Relaxed structures from a DFT study of a free-standing (001) film of 4 cation layers cut from antipolar orthorhombic (Pbca) ZrO2; indexed on a 10.1 × 5.3 × 5.1 Å cell, bare

They can include metastable forms, forms that only their symmetry keeps from distorting, and reference structures, such as a clean host or a free molecule. Many lattices were held, and may come from another functional. Learned potentials proposed many of the starting structures, and made any amorphous part.

A film (32 O and 16 Zr atoms), relaxed in r2SCAN+rVV10:
48
Lattice="5.2627 0 0 0 10.0684 0 0 0 23.9" pbc="T T F"
O 4.201 0 6.99
O 1.57 5.041 6.99
O 1.837 1.938 7.688
O 4.469 3.102 7.689
Zr 5.244 1.339 8.138
Zr 2.613 3.701 8.138
Zr 0.417 6.075 8.22
Zr 3.048 9.036 8.22
O 1.988 7.219 8.732
O 4.619 7.89 8.729
O 3.97 5.257 9.267
O 1.338 9.852 9.267
O 3.892 0.261 9.515
O 1.261 4.78 9.515
O 0.55 2.094 10.185
O 3.181 2.945 10.186
Zr 2.537 6.218 10.646
Zr 5.168 8.888 10.646
Zr 2.352 1.167 10.704
Zr 4.984 3.872 10.703
O 0.699 7.109 11.234
O 3.33 7.998 11.234
O 3.897 5.282 11.916
O 1.266 9.825 11.915
O 3.997 0.248 11.985
O 1.365 4.791 11.985
O 1.932 2.075 12.667
O 4.564 2.963 12.666
Zr 0.279 6.201 13.197
Zr 2.911 8.906 13.197
Zr 0.094 1.184 13.254
Zr 2.726 3.854 13.254
O 2.081 7.128 13.715
O 4.713 7.979 13.715
O 4.002 5.294 14.385
O 1.371 9.813 14.385
O 3.925 0.222 14.633
O 1.293 4.817 14.633
O 0.644 2.184 15.17
O 3.275 2.855 15.169
Zr 2.214 1.039 15.68
Zr 4.845 4 15.68
Zr 2.649 6.372 15.762
Zr 0.018 8.734 15.762
O 0.794 6.972 16.212
O 3.425 8.136 16.211
O 1.061 0.006 16.91
O 3.693 5.033 16.91

A film (32 O and 16 Zr atoms), relaxed in r2SCAN+rVV10:
48
Lattice="5.2627 0 0 0 10.0684 0 0 0 24.1" pbc="T T F"
O 1.775 8.389 6.992
O 1.872 5.463 7.052
O 4.099 0.506 7.242
O 1.383 2.555 7.346
Zr 0.831 6.949 7.88
Zr 2.958 9.355 8.253
Zr 0.045 1.567 8.37
Zr 2.25 4.021 8.351
O 4.471 8.037 8.701
O 4.046 3.048 8.902
O 1.407 0.289 9.333
O 0.971 5.403 9.432
O 3.583 5.348 9.559
O 1.684 7.832 9.556
O 3.997 0.354 9.982
O 1.254 2.83 10.036
Zr 4.943 4.167 10.58
Zr 0.031 8.863 10.575
Zr 2.436 6.348 10.844
Zr 2.396 1.346 11.079
O 3.626 7.986 11.43
O 3.796 2.802 11.673
O 1.021 0.031 11.914
O 1.284 4.976 11.979
O 3.928 5.349 12.133
O 1.111 7.554 12.14
O 3.567 0.338 12.706
O 1.441 2.348 12.866
Zr 2.562 8.698 13.226
Zr 2.807 3.867 13.279
Zr 0.2 6.155 13.474
Zr 5.175 1.197 13.654
O 4.205 7.827 14.007
O 4.032 2.68 14.418
O 1.372 4.712 14.543
O 1.295 9.919 14.497
O 4.013 5.24 14.674
O 1.414 7.311 14.821
O 4.011 0.081 15.47
O 0.956 2.172 15.916
Zr 5.103 8.426 15.875
Zr 5.139 3.937 16.001
Zr 2.159 0.645 16.145
Zr 2.569 5.83 16.204
O 3.735 7.388 16.777
O 3.437 4.167 16.95
O 0.82 5.39 16.995
O 1.164 9.396 17.108
